Relaxed structures from a DFT study of Cu(acac)2 adsorbed on Al-terminated θ-CuAl2(001) precovered with 1.6 CH3CH(CH2)CH3 per nm²

They can include metastable forms and reference structures, such as a clean host or a free molecule. Learned potentials proposed many of the starting structures, and made any amorphous part.

A slab (Al80C22Cu31H41O4, net moment 1 μB), relaxed in rev-vdW-DF2 with the first 60 atoms held:
178
Lattice="13.5152 0 0 0 13.5152 0 0 0 32.5" pbc="T T F"
Al 2.275 0.068 6
Al 5.474 0.428 6
Al 13.447 2.275 6
Al 3.131 2.635 6
Al 7.681 2.771 6
Al 10.88 3.131 6
Al 5.338 4.978 6
Al 8.537 5.338 6
Al 13.087 5.474 6
Al 2.771 5.834 6
Al 10.744 7.681 6
Al 0.428 8.041 6
Al 4.978 8.177 6
Al 8.177 8.537 6
Al 2.635 10.384 6
Al 5.834 10.744 6
Al 10.384 10.88 6
Al 0.068 11.24 6
Al 8.041 13.087 6
Al 11.24 13.447 6
Cu 0 0 7.218
Cu 9.461 1.352 7.218
Cu 5.406 2.703 7.218
Cu 1.352 4.055 7.218
Cu 10.812 5.406 7.218
Cu 6.758 6.758 7.218
Cu 2.703 8.109 7.218
Cu 12.164 9.461 7.218
Cu 8.109 10.812 7.218
Cu 4.055 12.164 7.218
Al 3.987 0.924 8.435
Al 7.186 1.284 8.435
Al 11.736 1.419 8.435
Al 1.419 1.779 8.435
Al 9.393 3.627 8.435
Al 12.591 3.987 8.435
Al 3.627 4.122 8.435
Al 6.826 4.482 8.435
Al 1.284 6.33 8.435
Al 4.482 6.69 8.435
Al 9.033 6.826 8.435
Al 12.232 7.186 8.435
Al 6.69 9.033 8.435
Al 9.889 9.393 8.435
Al 0.924 9.529 8.435
Al 4.122 9.889 8.435
Al 12.096 11.736 8.435
Al 1.779 12.096 8.435
Al 6.33 12.232 8.435
Al 9.529 12.591 8.435
Cu 0 0 9.653
Cu 9.461 1.352 9.653
Cu 5.406 2.703 9.653
Cu 1.352 4.055 9.653
Cu 10.812 5.406 9.653
Cu 6.758 6.758 9.653
Cu 2.703 8.109 9.653
Cu 12.164 9.461 9.653
Cu 8.109 10.812 9.653
Cu 4.055 12.164 9.653
Al 2.285 0.089 10.813
Al 5.504 0.44 10.781
Al 13.429 2.303 10.788
Al 3.127 2.626 10.824
Al 10.907 3.138 10.771
Al 5.325 4.981 10.804
Al 8.538 5.303 10.827
Al 2.789 5.826 10.804
Al 10.716 7.707 10.774
Al 0.4 7.986 10.79
Al 5.001 8.211 10.802
Al 8.205 8.551 10.779
Al 2.625 10.399 10.814
Al 0.083 11.239 10.805
Al 8.025 13.109 10.765
Al 11.222 13.421 10.819
Al 7.668 2.723 10.897
Al 13.066 5.419 10.898
Al 5.855 10.758 10.856
Al 10.363 10.847 10.89
Cu 13.509 0.02 12.121
Cu 9.444 1.367 12.135
Cu 1.323 4.059 12.147
Cu 10.821 5.42 12.136
Cu 6.784 6.762 12.115
Cu 2.715 8.121 12.119
Cu 12.132 9.482 12.134
Cu 8.127 10.817 12.146
Cu 4.085 12.166 12.136
Cu 5.432 2.685 12.153
Al 11.807 1.674 12.971
Al 6.905 4.489 13.047
Al 1.23 6.382 13.04
Al 9.12 7.096 12.989
Al 6.442 12.529 12.968
Al 3.941 0.939 13.077
Al 1.438 1.784 13.097
Al 9.412 3.654 13.069
Al 3.638 4.166 13.085
Al 4.491 6.654 13.071
Al 12.243 7.219 13.057
Al 6.726 9.029 13.111
Al 0.932 9.587 13.052
Al 4.222 9.86 13.071
Al 12.041 11.793 13.056
Al 1.783 12.081 13.092
Al 9.542 12.633 13.069
Al 12.642 4.239 13.544
Al 7.28 1.537 13.602
Al 9.975 9.642 13.564
C 12.905 4.439 15.541
C 10.079 10.031 15.547
H 12.104 10.814 15.465
C 7.357 1.996 15.584
H 12.23 8.296 15.553
H 5.373 13.429 15.637
H 13.374 2.33 15.733
H 10.871 2.559 15.651
H 6.691 2.871 15.713
H 0.375 4.925 15.668
H 9.445 10.92 15.712
H 7.839 12.699 15.66
H 8.38 2.373 15.771
H 12.161 5.147 15.955
H 9.566 9.195 16.06
C 11.461 10.247 16.182
C 12.873 3.121 16.335
C 12.163 8.919 16.463
C 5.555 0.48 16.569
C 7.013 0.94 16.65
H 4.861 1.337 16.582
C 11.437 2.66 16.594
C 7.97 13.264 16.602
H 9.02 0.079 16.653
H 13.188 9.067 16.838
H 11.409 1.685 17.106
H 10.904 3.393 17.223
H 11.604 8.34 17.216
H 10.954 12.087 17.243
H 7.792 12.563 17.433
H 5.292 13.337 17.412
H 1.185 3.499 17.469
C 11.383 11.096 17.456
H 7.147 1.419 17.641
C 0.131 3.239 17.653
H 12.381 11.242 17.902
H 0.103 2.296 18.223
H 10.742 10.608 18.209
H 13.212 4.029 18.289
H 0.982 13.315 18.6
H 2.616 1.447 18.783
H 4.055 3.279 18.842
H 1.667 11.685 18.876
H 5.741 2.752 19.146
C 1.4 12.639 19.355
C 3.135 0.934 19.591
C 4.743 2.872 19.594
C 2.624 13.215 20.024
C 4.278 1.542 20.133
H 0.637 12.415 20.114
H 4.846 3.586 20.422
O 3.113 12.499 20.964
O 5.002 1.058 21.069
Cu 4.719 12.885 21.963
O 6.423 13.176 22.814
O 4.369 11.262 22.939
H 8.997 12.999 23.218
H 4.322 8.738 23.565
C 6.992 12.376 23.633
C 5.173 10.695 23.755
C 6.443 11.177 24.114
C 8.362 12.809 24.095
C 4.661 9.413 24.364
H 8.274 0.244 24.642
H 8.84 12.063 24.739
H 7.033 10.589 24.814
H 5.419 8.911 24.976
H 3.783 9.636 24.989

A slab (Al80C22Cu31H41O4, net moment 1 μB), relaxed in rev-vdW-DF2 with the first 60 atoms held:
178
Lattice="13.5152 0 0 0 13.5152 0 0 0 32.5" pbc="T T F"
Al 2.275 0.068 6
Al 5.474 0.428 6
Al 13.447 2.275 6
Al 3.131 2.635 6
Al 7.681 2.771 6
Al 10.88 3.131 6
Al 5.338 4.978 6
Al 8.537 5.338 6
Al 13.087 5.474 6
Al 2.771 5.834 6
Al 10.744 7.681 6
Al 0.428 8.041 6
Al 4.978 8.177 6
Al 8.177 8.537 6
Al 2.635 10.384 6
Al 5.834 10.744 6
Al 10.384 10.88 6
Al 0.068 11.24 6
Al 8.041 13.087 6
Al 11.24 13.447 6
Cu 0 0 7.218
Cu 9.461 1.352 7.218
Cu 5.406 2.703 7.218
Cu 1.352 4.055 7.218
Cu 10.812 5.406 7.218
Cu 6.758 6.758 7.218
Cu 2.703 8.109 7.218
Cu 12.164 9.461 7.218
Cu 8.109 10.812 7.218
Cu 4.055 12.164 7.218
Al 3.987 0.924 8.435
Al 7.186 1.284 8.435
Al 11.736 1.419 8.435
Al 1.419 1.779 8.435
Al 9.393 3.627 8.435
Al 12.591 3.987 8.435
Al 3.627 4.122 8.435
Al 6.826 4.482 8.435
Al 1.284 6.33 8.435
Al 4.482 6.69 8.435
Al 9.033 6.826 8.435
Al 12.232 7.186 8.435
Al 6.69 9.033 8.435
Al 9.889 9.393 8.435
Al 0.924 9.529 8.435
Al 4.122 9.889 8.435
Al 12.096 11.736 8.435
Al 1.779 12.096 8.435
Al 6.33 12.232 8.435
Al 9.529 12.591 8.435
Cu 0 0 9.653
Cu 9.461 1.352 9.653
Cu 5.406 2.703 9.653
Cu 1.352 4.055 9.653
Cu 10.812 5.406 9.653
Cu 6.758 6.758 9.653
Cu 2.703 8.109 9.653
Cu 12.164 9.461 9.653
Cu 8.109 10.812 9.653
Cu 4.055 12.164 9.653
Al 2.286 0.09 10.814
Al 5.501 0.44 10.782
Al 13.431 2.303 10.782
Al 3.126 2.629 10.822
Al 10.911 3.137 10.773
Al 5.323 4.98 10.801
Al 8.537 5.308 10.824
Al 2.787 5.826 10.805
Al 10.712 7.708 10.773
Al 0.398 7.986 10.788
Al 5.001 8.213 10.804
Al 8.203 8.553 10.781
Al 2.629 10.397 10.817
Al 0.085 11.236 10.804
Al 8.022 13.113 10.763
Al 11.222 13.424 10.819
Al 7.668 2.728 10.896
Al 13.065 5.418 10.899
Al 5.854 10.759 10.857
Al 10.362 10.851 10.89
Cu 13.511 0.017 12.119
Cu 9.449 1.374 12.136
Cu 1.322 4.061 12.149
Cu 10.82 5.42 12.134
Cu 6.783 6.767 12.114
Cu 2.715 8.119 12.119
Cu 12.126 9.483 12.134
Cu 8.125 10.823 12.143
Cu 4.086 12.168 12.141
Cu 5.432 2.687 12.151
Al 11.817 1.672 12.97
Al 6.898 4.496 13.045
Al 1.224 6.384 13.039
Al 9.119 7.09 12.991
Al 6.447 12.534 12.972
Al 3.935 0.944 13.072
Al 1.433 1.785 13.095
Al 9.402 3.664 13.062
Al 3.638 4.166 13.082
Al 4.494 6.654 13.07
Al 12.237 7.221 13.054
Al 6.73 9.033 13.111
Al 0.927 9.576 13.053
Al 4.223 9.858 13.073
Al 12.04 11.795 13.055
Al 1.779 12.069 13.085
Al 9.54 12.64 13.069
Al 12.638 4.235 13.547
Al 7.29 1.542 13.604
Al 9.957 9.646 13.558
C 12.854 4.477 15.544
C 10.049 10.039 15.541
H 12.093 10.769 15.478
H 5.327 0.029 15.62
C 7.366 2.026 15.58
H 10.862 2.526 15.588
H 12.152 8.248 15.563
H 6.72 2.918 15.69
H 0.323 4.962 15.685
H 9.438 10.946 15.696
H 7.787 12.724 15.7
H 8.396 2.382 15.769
H 13.354 2.391 15.857
H 12.103 5.202 15.913
H 9.507 9.22 16.053
C 11.431 10.219 16.188
C 12.791 3.191 16.386
C 12.095 8.872 16.472
C 5.519 0.572 16.564
H 4.849 1.446 16.592
C 11.351 2.704 16.562
C 7.916 13.296 16.638
H 8.973 0.085 16.702
C 6.987 0.995 16.658
H 13.121 8.993 16.855
H 11.307 1.763 17.133
H 10.752 3.459 17.099
H 11.514 8.307 17.221
H 10.958 12.067 17.249
H 5.239 13.416 17.391
C 11.36 11.065 17.464
H 7.706 12.609 17.473
H 7.118 1.488 17.642
H 0.992 3.691 17.645
C 13.455 3.387 17.754
H 12.355 11.186 17.922
H 10.698 10.59 18.206
H 12.933 4.176 18.319
H 13.426 2.463 18.355
H 1.037 5.199 20.191
H 7.194 5.939 20.158
H 13.208 4.596 21.212
C 0.723 4.97 21.219
C 7.431 5.982 21.231
H 8.519 6.008 21.364
H 6.992 6.912 21.619
C 1.686 3.98 21.826
O 2.909 4.353 21.826
O 5.524 4.73 21.802
H 0.766 5.911 21.788
C 6.794 4.804 21.927
H 0.14 2.564 22.265
C 1.207 2.764 22.338
Cu 4.396 3.349 22.533
C 7.595 3.9 22.643
H 8.667 4.084 22.68
C 2.019 1.795 22.949
H 1.891 13.174 22.999
O 3.284 1.886 23.115
H 0.323 0.477 23.294
C 7.095 2.777 23.321
O 5.868 2.421 23.363
C 1.403 0.522 23.474
H 7.925 0.845 23.73
H 9.086 2.191 23.976
C 8.041 1.88 24.082
H 1.596 0.446 24.554
H 7.765 1.89 25.147

A slab (Al80C12Cu30H27), relaxed in rev-vdW-DF2 with the first 60 atoms held:
149
Lattice="13.5152 0 0 0 13.5152 0 0 0 25" pbc="T T F"
Al 2.275 0.068 6
Al 5.474 0.428 6
Al 13.447 2.275 6
Al 3.131 2.635 6
Al 7.681 2.771 6
Al 10.88 3.131 6
Al 5.338 4.978 6
Al 8.537 5.338 6
Al 13.087 5.474 6
Al 2.771 5.834 6
Al 10.744 7.681 6
Al 0.428 8.041 6
Al 4.978 8.177 6
Al 8.177 8.537 6
Al 2.635 10.384 6
Al 5.834 10.744 6
Al 10.384 10.88 6
Al 0.068 11.24 6
Al 8.041 13.087 6
Al 11.24 13.447 6
Cu 0 0 7.218
Cu 9.461 1.352 7.218
Cu 5.406 2.703 7.218
Cu 1.352 4.055 7.218
Cu 10.812 5.406 7.218
Cu 6.758 6.758 7.218
Cu 2.703 8.109 7.218
Cu 12.164 9.461 7.218
Cu 8.109 10.812 7.218
Cu 4.055 12.164 7.218
Al 3.987 0.924 8.435
Al 7.186 1.284 8.435
Al 11.736 1.419 8.435
Al 1.419 1.779 8.435
Al 9.393 3.627 8.435
Al 12.591 3.987 8.435
Al 3.627 4.122 8.435
Al 6.826 4.482 8.435
Al 1.284 6.33 8.435
Al 4.482 6.69 8.435
Al 9.033 6.826 8.435
Al 12.232 7.186 8.435
Al 6.69 9.033 8.435
Al 9.889 9.393 8.435
Al 0.924 9.529 8.435
Al 4.122 9.889 8.435
Al 12.096 11.736 8.435
Al 1.779 12.096 8.435
Al 6.33 12.232 8.435
Al 9.529 12.591 8.435
Cu 0 0 9.653
Cu 9.461 1.352 9.653
Cu 5.406 2.703 9.653
Cu 1.352 4.055 9.653
Cu 10.812 5.406 9.653
Cu 6.758 6.758 9.653
Cu 2.703 8.109 9.653
Cu 12.164 9.461 9.653
Cu 8.109 10.812 9.653
Cu 4.055 12.164 9.653
Al 2.267 0.098 10.832
Al 5.477 0.427 10.812
Al 13.418 2.267 10.77
Al 7.677 2.779 10.825
Al 10.898 3.099 10.805
Al 5.31 4.968 10.776
Al 8.524 5.315 10.811
Al 13.105 5.493 10.819
Al 2.794 5.81 10.77
Al 10.734 7.683 10.803
Al 8.192 8.526 10.815
Al 2.604 10.37 10.77
Al 5.813 10.714 10.798
Al 10.413 10.93 10.79
Al 0.092 11.214 10.773
Al 8.019 13.095 10.804
Al 3.135 2.67 10.886
Al 0.452 8.067 10.888
Al 4.96 8.164 10.857
Al 11.258 13.495 10.894
Cu 1.365 4.04 12.119
Cu 10.818 5.374 12.123
Cu 6.739 6.769 12.133
Cu 2.697 8.092 12.141
Cu 12.212 9.434 12.135
Cu 8.104 10.801 12.118
Cu 4.023 12.169 12.117
Cu 13.502 13.487 12.135
Cu 9.485 1.348 12.152
Cu 5.366 2.714 12.158
Al 12.537 3.739 12.994
Al 4.393 6.393 12.99
Al 12.301 7.115 13.04
Al 1.689 11.802 12.984
Al 9.582 12.541 13.046
Al 3.873 0.924 13.058
Al 7.166 1.226 13.074
Al 1.358 1.76 13.087
Al 9.321 3.638 13.075
Al 6.827 4.489 13.081
Al 1.292 6.277 13.075
Al 9.046 6.856 13.078
Al 6.589 9.072 13.066
Al 9.899 9.349 13.062
Al 4.089 9.902 13.092
Al 12.085 11.684 13.074
Al 6.317 12.256 13.076
Al 11.677 1.154 13.525
Al 3.505 3.86 13.57
Al 0.88 9.244 13.568
H 1.543 6.854 15.403
H 0.176 12.899 15.429
C 11.506 1.098 15.533
H 5.976 3.162 15.509
H 3.427 8.504 15.535
C 0.675 8.841 15.542
C 3.229 3.606 15.559
H 4.026 1.599 15.703
H 10.881 1.988 15.748
H 2.146 3.415 15.683
H 13.109 8.661 15.696
H 0.003 1.862 15.796
H 10.919 0.223 15.868
H 3.413 4.594 16.028
C 1.492 7.691 16.148
H 0.903 9.779 16.084
C 12.818 1.178 16.329
C 4.037 2.537 16.306
C 2.933 8.11 16.439
C 13.494 13.324 16.427
C 5.497 2.956 16.481
H 3.535 7.264 16.807
H 6.088 2.174 16.985
H 12.845 12.615 16.97
H 0.94 13.381 16.962
H 5.563 3.876 17.087
H 13.333 6.727 17.162
H 2.954 8.904 17.204
C 0.828 7.098 17.394
H 2.372 1.848 17.537
C 12.592 1.769 17.726
C 3.406 2.201 17.662
H 12.16 2.78 17.662
H 1.415 6.259 17.802
H 3.975 1.42 18.191
H 0.733 7.864 18.181
H 11.891 1.139 18.298
H 0.017 1.835 18.296
H 3.379 3.097 18.304
